Relaxed structures from a DFT study of these cases:
- tricarbonyl(cycloheptatriene)molybdenum adsorbed on a full inhibitor layer of acetylacetone (enol) (bound by Hacac + NH2* → C5H7O2* + NH3; 3.4 per nm²) on amorphous Si3N4 with 4.3 NH2 and 4.3 NH per nm²
- the reaction [C5H7O2]* + Mo(cht)(CO)3 → [C5H7O2]Mo(cht)(CO)2* + CO (Mo(cht)(CO)3 = tricarbonyl(cycloheptatriene)molybdenum) at a full inhibitor layer of acetylacetone (enol) (bound by Hacac + NH2* → C5H7O2* + NH3; 3.4 per nm²) on amorphous Si3N4 with 4.3 NH2 and 4.3 NH per nm²
- the reaction Mo(cht)(CO)3 → Mo(cht)(CO)2* + CO (Mo(cht)(CO)3 = tricarbonyl(cycloheptatriene)molybdenum) at a full inhibitor layer of acetylacetone (enol) (bound by Hacac + NH2* → C5H7O2* + NH3; 3.4 per nm²) on amorphous Si3N4 with 4.3 NH2 and 4.3 NH per nm²
- tricarbonyl(cycloheptatriene)molybdenum adsorbed on a full inhibitor layer of acetylacetone (enol) (bound by Hacac + NH2* → C5H7O2* + NH3; 3.4 per nm²), less one molecule per cell, on amorphous Si3N4 with 4.3 NH2 and 4.3 NH per nm²
- the reaction [C5H7O2]* + Mo(cht)(CO)3 → [C5H7O2]Mo(cht)(CO)2* + CO (Mo(cht)(CO)3 = tricarbonyl(cycloheptatriene)molybdenum) at a full inhibitor layer of acetylacetone (enol) (bound by Hacac + NH2* → C5H7O2* + NH3; 3.4 per nm²), less one molecule per cell, on amorphous Si3N4 with 4.3 NH2 and 4.3 NH per nm²
- the reaction Mo(cht)(CO)3 → Mo(cht)(CO)2* + CO (Mo(cht)(CO)3 = tricarbonyl(cycloheptatriene)molybdenum) at a full inhibitor layer of acetylacetone (enol) (bound by Hacac + NH2* → C5H7O2* + NH3; 3.4 per nm²), less one molecule per cell, on amorphous Si3N4 with 4.3 NH2 and 4.3 NH per nm²

They can include metastable forms and reference structures, such as a clean host or a free molecule. Learned potentials proposed many of the starting structures, and made any amorphous part.

A slab (C30H56MoN42O11Si31), relaxed in r2SCAN+rVV10 with the first 39 atoms held:
171
Lattice="10.7284 0 0 0.5929 10.8538 0 0 0 30" pbc="T T F"
H 2.188 4.547 6
H 5.754 2.33 6.18
H 10.494 4.261 6.169
H 3.997 7.335 6.398
H 6.981 8.052 6.418
H 3.483 2.948 6.589
H 6.258 10.457 6.727
H 5.228 4.859 6.786
Si 1.007 4.577 6.898
H 1.956 8.568 7.009
H 10.335 1.802 7.178
N 3.734 6.919 7.282
Si 5.192 1.868 7.478
N 3.711 2.662 7.536
N 8.811 6.255 7.483
H 2.967 10.382 7.474
N 5.474 0.144 7.553
H 8.732 0.884 7.606
H 11.187 8.916 7.608
N 0.959 6.191 7.706
Si 7.428 7.49 7.714
N 8.138 0.096 7.828
Si 4.791 5.75 7.882
Si 2.231 7.385 7.867
N 10.335 8.554 8.019
N 1.193 3.546 8.275
Si 10.277 6.88 8.401
N 3.258 10.443 8.433
Si 10.619 2.415 8.501
N 6.178 6.616 8.522
Si 6.697 0.455 8.707
N 6.376 2.136 8.839
Si 2.889 3.427 8.774
Si 9.291 9.658 8.783
Si 8.696 4.95 8.914
N 7.897 8.588 8.904
N 9.094 3.269 8.985
N 3.942 4.813 9.137
N 2.371 7.853 9.543
Si 2.265 0.798 9.612
N 0.544 1.133 9.551
Si 3.49 9.263 9.634
Si 7.494 3.025 9.836
N 9.794 5.968 9.784
N 7.276 4.738 9.898
N 3.069 2.273 10.006
N 4.989 8.639 10.014
Si 6.648 8.921 10.044
Si 6.429 6.201 10.215
N 7.118 10.532 10.349
N 9.661 10.51 10.316
Si 3.933 5.099 10.826
N 3.431 10.57 10.802
Si 10.543 0.256 10.894
Si 1.97 7.075 11.109
N 7.051 7.587 11.092
N 5.018 6.291 11.244
N 2.319 5.344 11.331
N 7.773 2.426 11.443
Si 10.029 5.753 11.445
Si 8.443 10.345 11.518
Si 3.671 2.454 11.619
N 4.663 3.793 11.596
Si 4.713 7.954 11.63
N 0.98 9.685 11.64
N 11.11 7.055 11.737
N 10.52 4.107 11.762
N 3.046 7.992 12.14
N 4.756 1.268 12.198
N 10.51 1.364 12.248
Si 4.4 10.701 12.249
Si 9.432 2.765 12.267
Si 1.414 4.232 12.345
Si 10.657 8.565 12.433
N 8.975 8.861 12.374
Si 6.455 1.722 12.529
H 5.107 4.059 12.464
N 8.733 6.032 12.53
Si 7.937 7.516 12.522
N 2.234 2.715 12.599
N 5.305 9.285 12.59
N 7.422 0.39 12.92
Si 2.164 9.347 12.868
Si 1.291 1.373 13.193
H 8.525 5.271 13.175
N 2.959 10.831 13.305
H 5.333 9.08 13.592
O 6.208 2.839 13.738
H 7.763 10.665 13.713
N 9.021 3.269 13.827
O 1.138 4.843 13.898
H 3.503 6.153 13.894
O 7.004 7.597 13.915
N 0.892 8.752 13.886
H 3.773 4.415 14.119
H 8.489 2.673 14.441
H 9.72 3.759 14.385
H 6.142 5.231 14.393
C 3.383 5.321 14.593
H 1.033 8.016 14.567
O 0.756 1.63 14.742
C 1.95 5.116 14.921
C 6.335 3.192 15.016
H 9.26 6.689 15.043
O 4.43 8.175 14.991
H 9.339 8.453 15.08
O 5.722 0.258 15.164
C 6.565 4.65 15.212
H 7.643 4.834 15.245
C 7.369 7.686 15.199
H 10.521 10.423 15.25
H 9.103 1.096 15.256
H 3.389 1.037 15.449
H 3.04 2.759 15.432
H 3.962 5.531 15.486
C 8.823 7.583 15.495
C 9.323 0.23 15.878
C 1.384 1.503 15.919
C 2.832 1.829 15.961
O 9.93 4.669 16.009
C 6.018 0.945 16.145
C 6.295 2.363 16.09
C 5.034 8.112 16.065
H 6.15 4.99 16.158
C 1.508 5.185 16.208
C 6.454 7.87 16.191
H 8.994 10.588 16.173
H 9.006 7.553 16.566
C 10.908 4.897 16.723
H 2.269 5.396 16.949
C 0.706 1.103 17.026
H 3.184 1.913 16.988
H 6.462 2.851 17.044
C 10.085 0.622 17.101
H 3.27 7.885 17.245
H 6.858 7.865 17.195
C 4.258 8.338 17.343
C 6.079 0.356 17.532
H 4.104 9.416 17.456
H 6.523 10.135 17.494
H 7.043 0.583 17.997
H 1.239 1.146 17.965
O 9.536 0.44 18.207
H 5.31 0.815 18.162
C 10.771 4.89 18.219
H 4.761 7.965 18.234
H 0.604 8.135 18.229
H 9.788 4.523 18.506
H 10.903 5.904 18.611
H 8.96 8.151 18.608
H 0.819 4.277 18.682
C 10.941 8.663 19.096
C 9.608 8.679 19.301
H 2.104 9.687 19.401
C 1.171 9.421 19.889
O 1.75 2.583 20.095
H 7.971 9.876 20.092
C 0.814 1.888 20.167
C 8.866 2.244 20.312
O 8.184 3.181 20.272
C 8.959 9.487 20.321
Mo 10.055 0.688 20.384
C 1.099 9.56 21.26
C 9.435 9.637 21.593
H 10.627 7.86 21.826
H 1.959 9.939 21.799
C 10.694 8.936 22.035
C 10.282 1.07 22.28
H 8.829 10.149 22.33
H 10.848 9.071 23.104
O 10.425 1.327 23.401

A slab (C30H56MoN42O11Si31), relaxed in r2SCAN+rVV10 with the first 39 atoms held:
171
Lattice="10.7284 0 0 0.5929 10.8538 0 0 0 30" pbc="T T F"
H 2.188 4.547 6
H 5.754 2.33 6.18
H 10.494 4.261 6.169
H 3.997 7.335 6.398
H 6.981 8.052 6.418
H 3.483 2.948 6.589
H 6.258 10.457 6.727
H 5.228 4.859 6.786
Si 1.007 4.577 6.898
H 1.956 8.568 7.009
H 10.335 1.802 7.178
N 3.734 6.919 7.282
Si 5.192 1.868 7.478
N 3.711 2.662 7.536
N 8.811 6.255 7.483
H 2.967 10.382 7.474
N 5.474 0.144 7.553
H 8.732 0.884 7.606
H 11.187 8.916 7.608
N 0.959 6.191 7.706
Si 7.428 7.49 7.714
N 8.138 0.096 7.828
Si 4.791 5.75 7.882
Si 2.231 7.385 7.867
N 10.335 8.554 8.019
N 1.193 3.546 8.275
Si 10.277 6.88 8.401
N 3.258 10.443 8.433
Si 10.619 2.415 8.501
N 6.178 6.616 8.522
Si 6.697 0.455 8.707
N 6.376 2.136 8.839
Si 2.889 3.427 8.774
Si 9.291 9.658 8.783
Si 8.696 4.95 8.914
N 7.897 8.588 8.904
N 9.094 3.269 8.985
N 3.942 4.813 9.137
N 2.371 7.853 9.543
N 0.546 1.133 9.548
Si 2.267 0.798 9.612
Si 3.49 9.264 9.635
Si 7.495 3.025 9.837
N 9.792 5.969 9.786
N 7.276 4.739 9.898
N 3.068 2.274 10.007
N 4.989 8.639 10.017
Si 6.648 8.92 10.045
Si 6.427 6.2 10.216
N 7.118 10.532 10.349
N 9.662 10.513 10.312
Si 3.93 5.099 10.824
N 3.434 10.57 10.802
Si 10.546 0.253 10.888
Si 1.966 7.076 11.108
N 7.05 7.586 11.094
N 5.015 6.292 11.244
N 2.313 5.343 11.323
N 7.775 2.428 11.443
Si 10.024 5.755 11.449
Si 8.447 10.348 11.513
Si 3.667 2.453 11.621
N 4.655 3.794 11.598
Si 4.71 7.955 11.632
N 0.982 9.68 11.629
N 11.107 7.055 11.741
N 10.511 4.106 11.768
N 3.042 7.99 12.143
N 4.757 1.27 12.197
N 10.51 1.358 12.243
Si 9.433 2.758 12.272
Si 1.411 4.228 12.335
Si 4.4 10.7 12.254
Si 10.655 8.569 12.431
N 8.974 8.864 12.366
Si 6.456 1.72 12.529
H 5.109 4.06 12.461
N 8.73 6.035 12.539
Si 7.934 7.521 12.525
N 2.226 2.712 12.599
N 5.298 9.28 12.599
N 7.436 0.395 12.918
Si 2.16 9.351 12.867
Si 1.28 1.37 13.197
H 8.525 5.285 13.195
N 2.957 10.834 13.304
H 5.321 9.083 13.604
O 6.228 2.87 13.718
H 7.764 10.661 13.7
H 3.551 6.172 13.802
N 9.037 3.214 13.854
O 1.146 4.854 13.883
O 7.01 7.605 13.924
N 0.881 8.775 13.885
H 3.757 4.433 14.093
H 8.592 2.526 14.444
H 9.735 3.707 14.409
H 6.19 5.239 14.437
C 3.401 5.37 14.53
H 1.015 8.06 14.589
O 0.735 1.596 14.756
C 1.962 5.23 14.864
O 5.641 0.29 15.003
C 6.335 3.183 15.004
H 9.32 6.815 15.045
H 9.321 8.579 15.034
O 4.439 8.205 15.062
H 3.425 1.412 15.183
C 6.594 4.629 15.245
C 7.39 7.724 15.204
H 10.32 10.731 15.204
H 7.675 4.793 15.29
H 3.984 5.594 15.417
C 8.851 7.7 15.482
H 2.831 3.024 15.588
H 8.958 1.278 15.934
C 1.428 1.464 15.897
C 2.82 1.979 15.897
C 5.869 0.928 16.036
O 9.983 4.714 16.031
C 9.308 0.262 16.135
C 6.232 2.324 16.054
C 1.505 5.471 16.123
C 5.048 8.017 16.116
H 6.174 4.953 16.196
C 6.486 7.856 16.21
H 9.06 10.511 16.47
C 10.9 5.258 16.648
H 9.046 7.716 16.553
H 2.245 5.827 16.829
H 3.264 1.901 16.887
C 0.892 0.914 17.018
H 6.371 2.779 17.026
C 10.329 0.328 17.226
H 6.902 7.847 17.21
H 3.257 8.232 17.271
C 5.708 0.26 17.376
C 4.293 7.934 17.419
H 6.878 10.19 17.379
H 5.253 10.833 17.512
H 4.329 6.907 17.798
H 1.531 0.912 17.89
C 10.68 5.755 18.053
H 10.894 6.827 18.099
H 6.012 0.888 18.211
H 4.744 8.563 18.189
O 10.602 10.725 18.346
H 9.655 5.563 18.363
H 0.633 5.259 18.747
H 8.969 7.805 19.351
H 7.539 9.724 19.572
O 3.702 10.375 19.656
O 0.813 3.037 19.923
C 2.576 10.545 19.916
C 9.286 8.628 19.986
C 0.533 1.92 20.08
H 0.599 7.875 20.087
C 8.484 9.704 20.104
Mo 0.16 0.039 20.442
H 7.892 1.002 20.446
C 10.611 8.525 20.579
C 8.269 0.057 20.825
C 10.911 8.953 21.856
C 8.899 0.05 22.037
C 0.939 0.407 22.183
H 1.109 8.635 22.316
H 9.02 0.978 22.581
C 9.852 9.603 22.711
H 8.969 8.955 22.788
O 1.44 0.656 23.199
H 10.237 9.789 23.712

A slab (C30H56MoN42O11Si31), relaxed in r2SCAN+rVV10 with the first 39 atoms held:
171
Lattice="10.7284 0 0 0.5929 10.8538 0 0 0 30" pbc="T T F"
H 2.188 4.547 6
H 5.754 2.33 6.18
H 10.494 4.261 6.169
H 3.997 7.335 6.398
H 6.981 8.052 6.418
H 3.483 2.948 6.589
H 6.258 10.457 6.727
H 5.228 4.859 6.786
Si 1.007 4.577 6.898
H 1.956 8.568 7.009
H 10.335 1.802 7.178
N 3.734 6.919 7.282
Si 5.192 1.868 7.478
N 3.711 2.662 7.536
N 8.811 6.255 7.483
H 2.967 10.382 7.474
N 5.474 0.144 7.553
H 8.732 0.884 7.606
H 11.187 8.916 7.608
N 0.959 6.191 7.706
Si 7.428 7.49 7.714
N 8.138 0.096 7.828
Si 4.791 5.75 7.882
Si 2.231 7.385 7.867
N 10.335 8.554 8.019
N 1.193 3.546 8.275
Si 10.277 6.88 8.401
N 3.258 10.443 8.433
Si 10.619 2.415 8.501
N 6.178 6.616 8.522
Si 6.697 0.455 8.707
N 6.376 2.136 8.839
Si 2.889 3.427 8.774
Si 9.291 9.658 8.783
Si 8.696 4.95 8.914
N 7.897 8.588 8.904
N 9.094 3.269 8.985
N 3.942 4.813 9.137
N 2.371 7.853 9.543
Si 2.265 0.798 9.611
N 0.545 1.134 9.552
Si 3.489 9.264 9.635
Si 7.497 3.025 9.838
N 9.793 5.967 9.788
N 7.276 4.738 9.897
N 3.072 2.272 10.002
N 4.988 8.638 10.016
Si 6.646 8.92 10.044
Si 6.427 6.2 10.215
N 7.116 10.531 10.348
N 9.66 10.513 10.316
Si 3.93 5.101 10.824
N 3.433 10.571 10.8
Si 10.545 0.252 10.893
Si 1.964 7.079 11.111
N 7.054 7.584 11.088
N 5.015 6.293 11.244
N 2.312 5.346 11.322
N 7.778 2.434 11.449
Si 10.023 5.756 11.453
Si 8.442 10.346 11.515
Si 3.669 2.455 11.616
N 4.658 3.796 11.597
Si 4.705 7.956 11.632
N 0.98 9.679 11.634
N 11.104 7.057 11.744
N 10.511 4.111 11.785
N 3.04 7.992 12.143
N 4.757 1.272 12.199
Si 4.397 10.703 12.249
N 10.51 1.358 12.25
Si 9.437 2.76 12.287
Si 1.417 4.233 12.341
Si 10.652 8.57 12.439
N 8.968 8.864 12.375
Si 6.458 1.727 12.524
H 5.089 4.065 12.471
N 8.726 6.035 12.54
Si 7.927 7.519 12.523
N 2.228 2.713 12.588
N 5.301 9.286 12.589
N 7.423 0.393 12.919
Si 2.159 9.35 12.874
Si 1.287 1.374 13.198
H 8.53 5.295 13.209
N 2.96 10.834 13.3
H 5.324 9.087 13.592
O 6.219 2.85 13.731
H 7.744 10.66 13.699
H 3.662 5.974 13.778
N 9.054 3.19 13.881
O 1.178 4.862 13.889
O 6.973 7.592 13.903
N 0.877 8.781 13.89
H 3.767 4.248 14.2
H 9.744 3.71 14.421
H 6.229 5.222 14.429
H 8.646 2.486 14.48
C 3.458 5.235 14.556
H 0.999 8.092 14.621
O 0.804 1.625 14.769
H 9.528 0.134 14.884
C 2.009 5.191 14.875
C 6.362 3.171 15.011
O 4.361 8.146 14.98
H 9.259 8.537 15.024
O 5.693 0.229 15.12
H 3.482 1.688 15.095
H 9.238 6.776 15.096
C 6.622 4.617 15.245
C 7.32 7.705 15.191
H 7.702 4.776 15.31
H 4.038 5.491 15.436
C 8.772 7.68 15.497
C 1.538 1.224 15.834
C 9.361 0.182 15.962
C 2.864 1.874 15.977
O 10.015 4.81 16.021
C 4.959 8.029 16.049
C 6.017 0.907 16.096
C 6.302 2.318 16.068
H 2.723 2.953 16.08
C 1.562 5.465 16.131
H 9.235 1.237 16.221
H 6.191 4.946 16.189
C 6.388 7.837 16.175
H 9.059 10.474 16.221
C 10.942 5.331 16.642
H 8.963 7.736 16.566
C 1.079 0.3 16.706
C 11.125 10.461 16.709
H 2.315 5.789 16.837
H 3.386 1.509 16.859
H 6.485 2.784 17.027
H 3.134 8.293 17.149
H 6.785 7.828 17.183
C 4.187 8.099 17.349
O 10.987 9.438 17.388
H 6.686 10.058 17.402
C 6.094 0.288 17.478
H 2.357 10.851 17.49
H 4.295 7.161 17.904
H 6.987 0.635 18.004
C 10.717 5.888 18.028
H 10.881 6.971 18.013
H 4.593 8.887 17.989
H 5.229 0.613 18.066
O 8.442 3.183 18.431
H 9.703 5.668 18.356
H 0.707 5.463 18.733
O 1.882 2.976 18.792
C 9.119 2.661 19.208
H 9.661 10.044 19.289
C 1.037 2.518 19.435
H 1.221 9.891 19.479
C 10.067 10.465 20.202
C 0.732 10.372 20.319
Mo 10.295 1.806 20.534
H 7.581 0.499 20.632
H 2.034 0.161 21.061
C 8.561 0.313 21.058
C 0.981 0.108 21.319
C 10.308 3.488 21.572
O 10.309 4.44 22.223
C 8.845 0.889 22.281
C 0.578 0.73 22.485
H 8.073 1.508 22.721
H 1.341 1.249 23.052
C 9.988 0.463 23.171
H 10.49 10.259 23.448
H 9.949 1.04 24.094

A slab (C20H48N42O8Si31), relaxed in r2SCAN+rVV10 with the first 39 atoms held:
149
Lattice="10.7284 0 0 0.5929 10.8538 0 0 0 27.5" pbc="T T F"
H 2.188 4.547 6
H 5.754 2.33 6.18
H 10.494 4.261 6.169
H 3.997 7.335 6.398
H 6.981 8.052 6.417
H 3.483 2.948 6.589
H 6.258 10.457 6.727
H 5.228 4.859 6.786
Si 1.007 4.577 6.898
H 1.956 8.568 7.009
H 10.335 1.802 7.178
N 3.734 6.919 7.282
Si 5.192 1.868 7.478
N 3.711 2.662 7.536
N 8.811 6.255 7.483
H 2.967 10.382 7.474
N 5.474 0.144 7.553
H 8.732 0.884 7.605
H 11.187 8.916 7.608
N 0.959 6.191 7.706
Si 7.428 7.49 7.714
N 8.138 0.096 7.828
Si 4.791 5.75 7.882
Si 2.231 7.385 7.867
N 10.335 8.554 8.019
N 1.193 3.546 8.275
Si 10.277 6.88 8.401
N 3.258 10.443 8.433
Si 10.619 2.415 8.501
N 6.178 6.616 8.522
Si 6.697 0.455 8.707
N 6.376 2.136 8.839
Si 2.889 3.427 8.774
Si 9.291 9.658 8.783
Si 8.696 4.95 8.914
N 7.897 8.588 8.904
N 9.094 3.269 8.985
N 3.942 4.813 9.137
N 2.371 7.853 9.543
Si 2.265 0.798 9.611
N 0.544 1.134 9.552
Si 3.489 9.264 9.635
Si 7.496 3.025 9.838
N 9.794 5.967 9.787
N 7.276 4.738 9.897
N 3.071 2.273 10.003
N 4.987 8.638 10.016
Si 6.646 8.92 10.043
Si 6.427 6.2 10.215
N 7.116 10.531 10.348
N 9.661 10.513 10.316
Si 3.93 5.101 10.824
N 3.433 10.571 10.8
Si 10.546 0.252 10.894
Si 1.964 7.078 11.111
N 7.054 7.584 11.087
N 5.015 6.293 11.244
N 2.312 5.345 11.322
N 7.777 2.434 11.449
Si 10.023 5.756 11.452
Si 8.442 10.345 11.515
Si 3.667 2.454 11.617
N 4.657 3.795 11.598
Si 4.705 7.955 11.632
N 0.981 9.678 11.633
N 11.105 7.057 11.744
N 10.51 4.111 11.784
N 3.04 7.991 12.143
N 4.756 1.272 12.2
Si 4.397 10.703 12.249
N 10.511 1.357 12.251
Si 9.437 2.758 12.285
Si 1.416 4.23 12.338
Si 10.652 8.57 12.439
N 8.968 8.863 12.374
Si 6.457 1.726 12.524
H 5.088 4.065 12.472
N 8.725 6.035 12.54
Si 7.927 7.519 12.522
N 2.227 2.711 12.591
N 5.302 9.286 12.589
N 7.423 0.393 12.918
Si 2.16 9.349 12.875
Si 1.286 1.373 13.203
H 8.529 5.294 13.207
N 2.96 10.833 13.3
H 5.323 9.087 13.591
O 6.219 2.847 13.736
H 7.746 10.659 13.699
H 3.658 5.975 13.776
N 9.053 3.188 13.88
O 1.174 4.86 13.888
O 6.971 7.59 13.901
N 0.877 8.781 13.889
H 3.762 4.248 14.199
H 9.745 3.707 14.418
H 6.228 5.222 14.421
H 8.653 2.477 14.477
C 3.453 5.236 14.555
H 0.996 8.099 14.627
O 0.803 1.621 14.773
H 9.526 0.116 14.882
C 2.004 5.193 14.871
C 6.371 3.172 15.012
O 4.359 8.141 14.973
H 9.256 8.538 15.022
O 5.695 0.245 15.118
H 3.476 1.687 15.116
H 9.236 6.779 15.096
C 6.623 4.621 15.24
C 7.317 7.705 15.189
H 7.703 4.786 15.3
H 4.033 5.493 15.435
C 8.769 7.681 15.496
C 1.527 1.219 15.847
C 9.355 0.168 15.959
C 2.853 1.873 15.996
O 10.01 4.803 16.031
C 4.955 8.029 16.044
C 6.025 0.911 16.101
C 6.322 2.321 16.072
H 2.713 2.953 16.089
C 1.554 5.474 16.125
H 9.231 1.224 16.213
H 6.19 4.954 16.181
C 6.384 7.837 16.172
H 9.051 10.464 16.219
C 10.937 5.335 16.642
H 8.961 7.743 16.564
C 1.067 0.298 16.719
C 11.115 10.444 16.714
H 2.305 5.817 16.825
H 3.374 1.505 16.876
H 6.5 2.79 17.032
H 3.13 8.297 17.145
H 6.781 7.836 17.18
C 4.182 8.103 17.342
O 10.983 9.419 17.38
H 6.681 10.055 17.395
C 6.092 0.284 17.476
H 2.333 10.851 17.513
H 4.292 7.168 17.901
H 6.981 0.618 18.015
C 10.718 5.894 18.026
H 10.881 6.977 18.015
H 4.586 8.892 17.983
H 5.225 0.605 18.063
H 9.705 5.676 18.358
H 0.709 5.471 18.731

A slab (C20H48N42O8Si31), relaxed in r2SCAN+rVV10 with the first 39 atoms held:
149
Lattice="10.7284 0 0 0.5929 10.8538 0 0 0 27.5" pbc="T T F"
H 2.188 4.547 6
H 5.754 2.33 6.18
H 10.494 4.261 6.169
H 3.997 7.335 6.398
H 6.981 8.052 6.417
H 3.483 2.948 6.589
H 6.258 10.457 6.727
H 5.228 4.859 6.786
Si 1.007 4.577 6.898
H 1.956 8.568 7.009
H 10.335 1.802 7.178
N 3.734 6.919 7.282
Si 5.192 1.868 7.478
N 3.711 2.662 7.536
N 8.811 6.255 7.483
H 2.967 10.382 7.474
N 5.474 0.144 7.553
H 8.732 0.884 7.605
H 11.187 8.916 7.608
N 0.959 6.191 7.706
Si 7.428 7.49 7.714
N 8.138 0.096 7.828
Si 4.791 5.75 7.882
Si 2.231 7.385 7.867
N 10.335 8.554 8.019
N 1.193 3.546 8.275
Si 10.277 6.88 8.401
N 3.258 10.443 8.433
Si 10.619 2.415 8.501
N 6.178 6.616 8.522
Si 6.697 0.455 8.707
N 6.376 2.136 8.839
Si 2.889 3.427 8.774
Si 9.291 9.658 8.783
Si 8.696 4.95 8.914
N 7.897 8.588 8.904
N 9.094 3.269 8.985
N 3.942 4.813 9.137
N 2.371 7.853 9.543
Si 2.263 0.798 9.612
N 0.543 1.132 9.551
Si 3.49 9.264 9.635
Si 7.495 3.025 9.836
N 9.793 5.968 9.785
N 7.276 4.739 9.897
N 3.067 2.273 10.005
N 4.989 8.638 10.014
Si 6.648 8.921 10.045
Si 6.43 6.201 10.216
N 7.117 10.532 10.348
N 9.662 10.51 10.316
Si 3.934 5.099 10.825
N 3.428 10.569 10.803
Si 10.543 0.256 10.895
Si 1.968 7.075 11.108
N 7.054 7.586 11.091
N 5.019 6.291 11.245
N 2.317 5.343 11.327
N 7.774 2.427 11.442
Si 10.026 5.755 11.447
Si 8.444 10.345 11.517
Si 3.668 2.452 11.619
N 4.661 3.791 11.593
Si 4.71 7.954 11.63
N 0.98 9.684 11.641
N 11.109 7.055 11.737
N 10.517 4.107 11.765
N 3.045 7.991 12.139
N 4.756 1.268 12.195
N 10.509 1.363 12.25
Si 9.432 2.763 12.271
Si 1.414 4.228 12.336
Si 4.398 10.701 12.252
Si 10.657 8.566 12.435
N 8.975 8.862 12.375
Si 6.453 1.721 12.526
H 5.11 4.055 12.459
N 8.732 6.034 12.536
Si 7.936 7.517 12.524
N 2.232 2.713 12.599
N 5.304 9.285 12.587
N 7.423 0.391 12.918
Si 2.163 9.346 12.872
Si 1.287 1.372 13.206
H 8.532 5.276 13.187
N 2.96 10.83 13.309
H 5.335 9.082 13.589
O 6.211 2.849 13.728
H 7.767 10.667 13.712
N 9.026 3.265 13.837
H 3.533 6.131 13.846
O 1.147 4.846 13.892
O 6.997 7.597 13.914
N 0.892 8.749 13.887
H 3.781 4.392 14.098
H 9.736 3.752 14.382
H 6.182 5.233 14.385
H 8.524 2.649 14.457
C 3.405 5.311 14.558
H 1.035 8.015 14.569
O 0.737 1.639 14.741
C 1.972 5.132 14.896
C 6.339 3.193 15.008
O 4.4 8.151 14.966
O 5.686 0.268 15.128
H 9.242 6.722 15.118
H 9.314 8.485 15.051
H 9.089 0.97 15.168
C 6.581 4.648 15.213
C 7.347 7.711 15.2
H 7.659 4.825 15.271
H 3.034 2.796 15.448
H 3.99 5.529 15.445
H 10.588 10.376 15.448
H 3.324 1.065 15.475
C 8.798 7.639 15.515
C 9.314 0.227 15.932
C 1.334 1.596 15.949
C 2.794 1.876 15.983
O 9.958 4.723 16.02
C 4.996 8.1 16.044
C 5.977 0.944 16.118
C 6.281 2.357 16.075
H 6.144 4.992 16.148
C 1.539 5.238 16.184
C 6.419 7.887 16.182
H 8.991 10.579 16.239
H 8.971 7.679 16.588
C 10.943 4.983 16.709
H 2.307 5.47 16.913
H 3.154 1.955 17.007
H 6.451 2.834 17.033
C 9.958 0.854 17.141
C 0.611 1.319 17.058
H 3.23 7.829 17.21
H 6.817 7.911 17.188
C 4.204 8.309 17.314
H 4.015 9.382 17.423
C 6.008 0.348 17.502
H 6.381 10.14 17.461
H 6.991 0.513 17.955
H 1.107 1.434 18.014
H 5.275 0.853 18.138
O 9.361 0.891 18.214
C 10.813 5.053 18.212
H 4.712 7.956 18.211
H 9.793 4.819 18.508
H 0.36 6.049 18.569
H 0.77 4.344 18.684
